Relaxed structures: P21/m ZrTe3(001) on Pm-3m TlBr(100)

4 cells of ZrTe3(001) on 6 of TlBr(100), with [010] along [001]; the film is strained by +0.2% and −0.5% in the plane and +0.4% along its normal. The learned potential PET-MAD placed the film on the substrate, for up to three pairs of terminations. DFT then relaxed up to 6 Å on each side of the interface, with the rest of the substrate held and the rest of the film rigid, and the same atoms of each slab alone.

The interface (30 Br, 48 Te, 30 Tl and 16 Zr atoms), relaxed in r2SCAN+rVV10:
124
Lattice="0 7.9045 0 -11.8568 -3.9523 0 0 0 53.76" pbc="T T F"
Tl -11.845 -3.949 7.36
Tl -7.893 0.003 7.36
Tl -3.941 3.955 7.36
Br -9.879 -1.972 8.922
Br -9.879 1.975 8.92
Br -5.927 1.981 8.922
Br -1.974 1.975 8.92
Br -5.926 5.927 8.92
Br -1.975 5.933 8.922
Tl -3.954 -0.003 10.721
Tl -7.906 3.95 10.721
Tl -0.001 3.95 10.721
Tl -7.899 -0.003 11.206
Tl -11.851 3.95 11.206
Tl -3.947 3.95 11.206
Br -9.881 -1.976 12.981
Br -5.928 -1.976 12.981
Br -9.881 1.976 12.981
Br -5.928 1.976 12.981
Br -1.976 1.976 12.981
Br -1.976 5.928 12.981
Tl -7.904 0 14.957
Tl -3.952 0 14.957
Tl 0 0 14.957
Tl -7.904 3.952 14.957
Tl -3.952 3.952 14.957
Tl 0 3.952 14.957
Br -9.881 -1.976 16.933
Br -5.928 -1.976 16.933
Br -9.881 1.976 16.933
Br -5.928 1.976 16.933
Br -1.976 1.976 16.933
Br -1.976 5.928 16.933
Tl -7.904 0 18.909
Tl -3.952 0 18.909
Tl 0 0 18.909
Tl -7.904 3.952 18.909
Tl -3.952 3.952 18.909
Tl 0 3.952 18.909
Br -9.881 -1.976 20.886
Br -5.928 -1.976 20.886
Br -9.881 1.976 20.886
Br -5.928 1.976 20.886
Br -1.976 1.976 20.886
Br -1.976 5.928 20.886
Tl -11.854 -0.006 22.665
Tl -3.95 -0.008 22.693
Tl -7.903 3.951 22.665
Tl -11.85 3.945 23.143
Tl -3.954 3.942 23.146
Tl -7.894 -0.004 23.16
Br -9.872 -1.987 24.921
Br -5.901 1.946 24.934
Br -9.877 1.966 24.924
Br -1.983 1.95 24.91
Br -5.905 5.933 24.931
Br -1.98 5.929 24.907
Tl -3.918 -0.02 26.449
Tl -7.88 3.933 26.362
Tl -0.017 3.935 26.363
Te -11.264 -2.012 29.407
Te -8.098 -2.003 29.432
Te -8.097 1.922 29.427
Te -2.168 1.942 29.397
Te -11.263 1.96 29.414
Te -5.338 1.966 29.4
Te -5.338 5.889 29.402
Te -2.167 5.875 29.391
Zr -6.697 -0.033 31.145
Zr -0.797 -0.035 31.137
Zr -6.717 3.919 31.147
Zr -0.785 3.917 31.138
Te -9.679 -0.035 32.252
Te -3.75 -0.036 32.25
Te -9.684 3.917 32.253
Te -3.751 3.917 32.252
Te -6.71 -2.009 33.34
Te -6.71 1.941 33.34
Te -0.784 1.941 33.334
Te -0.785 5.895 33.334
Zr -9.679 -2.012 34.451
Zr -9.679 1.94 34.451
Zr -3.751 1.94 34.451
Zr -3.751 5.892 34.451
Te -8.262 -0.038 36.131
Te -2.334 -0.038 36.131
Te -8.262 3.915 36.131
Te -2.334 3.915 36.131
Te -11.058 -0.032 36.19
Te -5.129 -0.032 36.19
Te -11.058 3.92 36.19
Te -5.129 3.92 36.19
Te -6.723 -2.002 39.523
Te -6.723 1.95 39.523
Te -0.795 1.95 39.523
Te -0.795 5.902 39.523
Te -9.504 -2.036 39.599
Te -9.504 1.917 39.599
Te -3.576 1.917 39.599
Te -3.576 5.869 39.599
Zr -8.092 -0.048 41.277
Zr -2.163 -0.048 41.277
Zr -8.092 3.904 41.277
Zr -2.163 3.904 41.277
Te -11.061 -0.033 42.405
Te -5.132 -0.033 42.405
Te -11.061 3.919 42.405
Te -5.132 3.919 42.405
Te -8.085 -2.021 43.47
Te -8.085 1.932 43.47
Te -2.156 1.932 43.47
Te -2.156 5.884 43.47
Zr -11.053 -2.013 44.611
Zr -11.053 1.939 44.611
Zr -5.125 1.94 44.611
Zr -5.125 5.892 44.611
Te -9.64 -0.043 46.293
Te -6.504 -0.033 46.324
Te -3.712 -0.043 46.293
Te -0.576 -0.033 46.324
Te -9.64 3.91 46.293
Te -6.504 3.92 46.324
Te -3.712 3.91 46.293
Te -0.576 3.92 46.324

The strained slab of P21/m ZrTe3(001) alone (48 Te and 16 Zr atoms), relaxed in r2SCAN+rVV10:
64
Lattice="0 7.9045 0 -11.8568 -3.9523 0 0 0 30.24" pbc="T T F"
Te -11.267 -2.002 6.662
Te -8.092 -2.023 6.668
Te -8.092 1.929 6.668
Te -2.164 1.929 6.669
Te -11.267 1.951 6.662
Te -5.339 1.95 6.661
Te -5.339 5.903 6.661
Te -2.164 5.882 6.669
Zr -6.712 -0.036 8.393
Zr -0.784 -0.036 8.394
Zr -6.712 3.916 8.393
Zr -0.784 3.916 8.394
Te -9.679 -0.038 9.506
Te -3.751 -0.038 9.506
Te -9.679 3.914 9.506
Te -3.751 3.914 9.506
Te -6.71 -2.012 10.59
Te -6.71 1.94 10.59
Te -0.782 1.94 10.591
Te -0.782 5.892 10.591
Zr -9.678 -2.015 11.704
Zr -9.678 1.937 11.704
Zr -3.749 1.937 11.704
Zr -3.749 5.889 11.704
Te -11.056 -0.035 13.443
Te -8.261 -0.041 13.383
Te -5.128 -0.035 13.443
Te -2.333 -0.041 13.383
Te -11.056 3.917 13.443
Te -8.261 3.912 13.383
Te -5.128 3.917 13.443
Te -2.333 3.912 13.383
Te -6.722 -2.005 16.776
Te -6.722 1.947 16.776
Te -0.794 1.947 16.776
Te -0.794 5.899 16.776
Te -9.503 -2.039 16.851
Te -9.503 1.914 16.851
Te -3.575 1.914 16.851
Te -3.575 5.866 16.851
Zr -8.091 -0.051 18.529
Zr -2.162 -0.051 18.529
Zr -8.091 3.901 18.529
Zr -2.162 3.901 18.529
Te -11.059 -0.036 19.658
Te -5.131 -0.036 19.658
Te -11.059 3.916 19.658
Te -5.131 3.916 19.658
Te -8.084 -2.024 20.723
Te -8.084 1.929 20.723
Te -2.155 1.929 20.723
Te -2.155 5.881 20.723
Zr -11.052 -2.016 21.863
Zr -11.052 1.936 21.863
Zr -5.123 1.936 21.863
Zr -5.123 5.889 21.863
Te -9.639 -0.046 23.545
Te -3.71 -0.045 23.545
Te -9.639 3.907 23.545
Te -3.71 3.907 23.545
Te -6.503 -0.036 23.576
Te -0.575 -0.036 23.576
Te -6.503 3.917 23.576
Te -0.575 3.917 23.576
